Relaxed structures: Fm-3m Ar(111) on Cmcm CaPtO3(010)

4 cells of Ar(111) on 2 of CaPtO3(010), with [1-21] along [100]; the film is strained by +0.5% and −0.9% in the plane and +0.4% along its normal. The learned potential PET-MAD placed the film on the substrate, for up to three pairs of terminations. DFT then relaxed up to 6 Å on each side of the interface, with the rest of the substrate held and the rest of the film rigid, and the same atoms of each slab alone.

The interface (Ar28Ca20O60Pt20), relaxed in r2SCAN+rVV10:
128
Lattice="6.284 0 0 0 7.3569 0 0 0 60.48" pbc="T T F"
Ca 1.565 1.84 7.912
Ca 4.707 1.84 7.912
O 1.573 3.954 8.742
O 4.715 3.954 8.742
O 1.572 7.08 8.744
O 4.714 7.08 8.744
O 3.137 1.839 9.301
O 6.279 1.839 9.301
Pt 0.003 3.727 10.02
Pt 3.145 3.727 10.02
Pt 0.001 7.309 10.021
Pt 3.143 7.309 10.021
O 0 5.518 10.828
O 3.142 5.518 10.828
O 1.572 0.293 11.305
O 4.714 0.293 11.305
O 1.573 3.386 11.304
O 4.715 3.386 11.304
Ca 0 1.838 12.464
Ca 3.142 1.838 12.464
Ca 1.572 5.518 12.504
Ca 4.714 5.518 12.504
O 0 4.026 13.68
O 3.142 4.026 13.68
O 0 7.009 13.68
O 3.142 7.009 13.68
O 1.571 1.839 14.133
O 4.713 1.839 14.133
Pt 1.571 0 14.951
Pt 4.713 0 14.951
Pt 1.571 3.679 14.951
Pt 4.713 3.679 14.951
O 1.571 5.518 15.769
O 4.713 5.518 15.769
O 0 0.347 16.222
O 3.142 0.347 16.222
O 0 3.331 16.222
O 3.142 3.331 16.222
Ca 1.571 1.839 17.401
Ca 4.713 1.839 17.401
Ca 0 5.518 17.425
Ca 3.142 5.518 17.425
O 1.571 4.026 18.605
O 4.713 4.026 18.605
O 1.571 7.009 18.605
O 4.713 7.009 18.605
O 0 1.839 19.058
O 3.142 1.839 19.058
Pt 0 0 19.875
Pt 3.142 0 19.875
Pt 0 3.679 19.875
Pt 3.142 3.679 19.875
O 0 5.518 20.693
O 3.142 5.518 20.693
O 1.571 0.347 21.146
O 4.713 0.347 21.146
O 1.571 3.331 21.146
O 4.713 3.331 21.146
Ca 0 1.839 22.326
Ca 3.142 1.839 22.326
Ca 1.571 5.518 22.349
Ca 4.713 5.518 22.349
O 0 4.026 23.529
O 3.142 4.026 23.529
O 0 7.009 23.529
O 3.142 7.009 23.529
O 1.571 1.839 23.982
O 4.713 1.839 23.982
Pt 1.571 0 24.8
Pt 4.713 0 24.8
Pt 1.571 3.679 24.8
Pt 4.713 3.679 24.8
O 1.571 5.518 25.618
O 4.713 5.518 25.618
O 0 0.347 26.071
O 3.142 0.347 26.071
O 0 3.331 26.071
O 3.142 3.331 26.071
Ca 1.572 1.837 27.236
Ca 4.713 1.838 27.236
Ca 0 5.516 27.283
Ca 3.142 5.516 27.283
O 1.573 3.974 28.439
O 4.712 3.974 28.439
O 1.572 7.056 28.439
O 4.714 7.056 28.438
O 0 1.836 28.903
O 3.142 1.835 28.904
Pt 0.001 0.046 29.718
Pt 3.143 0.044 29.718
Pt 0.001 3.626 29.717
Pt 3.143 3.625 29.72
O 0.001 5.514 30.437
O 3.143 5.513 30.436
O 1.572 0.283 31.001
O 4.714 0.282 31.002
O 1.567 3.386 31.002
O 4.718 3.386 31.001
Ca 1.574 5.513 31.805
Ca 4.713 5.512 31.805
Ar 0.005 1.69 33.461
Ar 3.145 3.46 33.88
Ar 3.163 7.304 34.003
Ar 0.012 5.231 34.538
Ar 2.053 1.409 37.106
Ar 5.213 3.175 37.156
Ar 2.164 5.071 37.248
Ar 5.212 6.956 37.293
Ar 4.276 1.387 40.218
Ar 1.134 3.226 40.218
Ar 4.276 5.066 40.218
Ar 1.134 6.905 40.218
Ar 0.086 1.387 43.218
Ar 3.228 3.226 43.218
Ar 0.086 5.066 43.218
Ar 3.228 6.905 43.218
Ar 2.181 1.387 46.218
Ar 5.323 3.226 46.218
Ar 2.181 5.066 46.218
Ar 5.323 6.905 46.218
Ar 4.272 1.35 49.359
Ar 1.129 3.189 49.359
Ar 4.272 5.029 49.359
Ar 1.129 6.868 49.359
Ar 0.094 1.359 52.452
Ar 3.236 3.198 52.452
Ar 0.094 5.037 52.452
Ar 3.236 6.877 52.452

The strained slab of Fm-3m Ar(111) alone (Ar28), relaxed in r2SCAN+rVV10:
28
Lattice="6.284 0 0 0 7.3569 0 0 0 32" pbc="T T F"
Ar 6.113 1.45 6.75
Ar 2.976 3.284 6.756
Ar 6.118 5.13 6.757
Ar 2.963 6.976 6.756
Ar 1.901 1.454 9.832
Ar 5.045 3.275 9.833
Ar 1.902 5.144 9.841
Ar 5.045 6.971 9.828
Ar 4.424 1.417 13.017
Ar 1.282 3.256 13.017
Ar 4.424 5.095 13.017
Ar 1.282 6.935 13.017
Ar 0.235 1.417 16.016
Ar 3.377 3.256 16.016
Ar 0.235 5.095 16.016
Ar 3.377 6.935 16.016
Ar 2.33 1.417 19.016
Ar 5.472 3.256 19.016
Ar 2.33 5.095 19.016
Ar 5.472 6.935 19.016
Ar 4.42 1.38 22.157
Ar 1.278 3.219 22.157
Ar 4.42 5.058 22.157
Ar 1.278 6.898 22.157
Ar 0.243 1.389 25.25
Ar 3.385 3.228 25.25
Ar 0.243 5.067 25.25
Ar 3.385 6.907 25.25

The interface (Ar28Ca20O60Pt20), relaxed in r2SCAN+rVV10:
128
Lattice="6.284 0 0 0 7.3569 0 0 0 57.6" pbc="T T F"
Ca 0.004 5.521 6.51
Ca 3.146 5.521 6.51
O 1.571 4.031 7.136
O 4.713 4.031 7.136
O 1.572 7.006 7.134
O 4.714 7.006 7.134
O 3.133 1.842 7.565
O 6.275 1.842 7.565
Pt 0.001 0.095 8.404
Pt 3.143 0.095 8.404
Pt 0.001 3.587 8.406
Pt 3.143 3.587 8.406
O 0.001 5.519 9.155
O 3.143 5.519 9.155
O 1.571 0.392 9.656
O 4.713 0.392 9.656
O 1.571 3.287 9.657
O 4.713 3.287 9.657
Ca 1.573 5.517 10.824
Ca 4.715 5.517 10.824
Ca 0 1.839 10.898
Ca 3.142 1.839 10.898
O 0 4.026 12.051
O 3.142 4.026 12.051
O 0 7.009 12.051
O 3.142 7.009 12.051
O 1.571 1.839 12.504
O 4.713 1.839 12.504
Pt 1.571 0 13.322
Pt 4.713 0 13.322
Pt 1.571 3.679 13.322
Pt 4.713 3.679 13.322
O 1.571 5.518 14.139
O 4.713 5.518 14.139
O 0 0.347 14.592
O 3.142 0.347 14.592
O 0 3.331 14.592
O 3.142 3.331 14.592
Ca 1.571 1.839 15.772
Ca 4.713 1.839 15.772
Ca 0 5.518 15.796
Ca 3.142 5.518 15.796
O 1.571 4.026 16.975
O 4.713 4.026 16.975
O 1.571 7.009 16.975
O 4.713 7.009 16.975
O 0 1.839 17.428
O 3.142 1.839 17.428
Pt 0 0 18.246
Pt 3.142 0 18.246
Pt 0 3.679 18.246
Pt 3.142 3.679 18.246
O 0 5.518 19.064
O 3.142 5.518 19.064
O 1.571 0.347 19.517
O 4.713 0.347 19.517
O 1.571 3.331 19.517
O 4.713 3.331 19.517
Ca 0 1.839 20.697
Ca 3.142 1.839 20.697
Ca 1.571 5.518 20.72
Ca 4.713 5.518 20.72
O 0 4.026 21.9
O 3.142 4.026 21.9
O 0 7.009 21.9
O 3.142 7.009 21.9
O 1.571 1.839 22.353
O 4.713 1.839 22.353
Pt 1.571 0 23.171
Pt 4.713 0 23.171
Pt 1.571 3.679 23.171
Pt 4.713 3.679 23.171
O 1.571 5.518 23.988
O 4.713 5.518 23.988
O 0 0.347 24.441
O 3.142 0.347 24.441
O 0 3.331 24.441
O 3.142 3.331 24.441
Ca 0 5.518 25.601
Ca 3.142 5.518 25.599
Ca 1.57 1.839 25.681
Ca 4.714 1.839 25.681
O 1.568 4.084 26.829
O 4.713 4.084 26.829
O 1.569 6.952 26.83
O 4.713 6.952 26.83
O 0 1.839 27.325
O 3.142 1.839 27.323
Pt 3.141 3.785 28.082
Pt 6.283 3.786 28.088
Pt 6.283 7.249 28.088
Pt 3.141 7.25 28.082
O 3.138 5.518 28.954
O 6.279 5.518 28.968
O 1.571 0.344 29.356
O 4.71 0.344 29.355
O 1.571 3.334 29.355
O 4.71 3.334 29.355
Ca 3.141 1.839 29.947
Ca 6.283 1.839 29.963
Ar 3.096 5.544 32.054
Ar 6.251 3.768 32.416
Ar 6.223 7.32 32.453
Ar 3.089 1.866 32.942
Ar 4.651 4.674 35.576
Ar 1.591 6.554 35.605
Ar 4.758 0.974 35.808
Ar 1.487 2.905 35.801
Ar 0.55 1.045 38.729
Ar 3.692 2.884 38.729
Ar 0.55 4.723 38.729
Ar 3.692 6.562 38.729
Ar 2.644 1.045 41.729
Ar 5.787 2.884 41.729
Ar 2.644 4.723 41.729
Ar 5.787 6.562 41.729
Ar 4.739 1.045 44.728
Ar 1.597 2.884 44.728
Ar 4.739 4.723 44.728
Ar 1.597 6.562 44.728
Ar 0.546 1.008 47.869
Ar 3.688 2.847 47.869
Ar 0.546 4.686 47.869
Ar 3.688 6.525 47.869
Ar 2.652 1.017 50.962
Ar 5.794 2.856 50.962
Ar 2.652 4.695 50.962
Ar 5.794 6.534 50.962
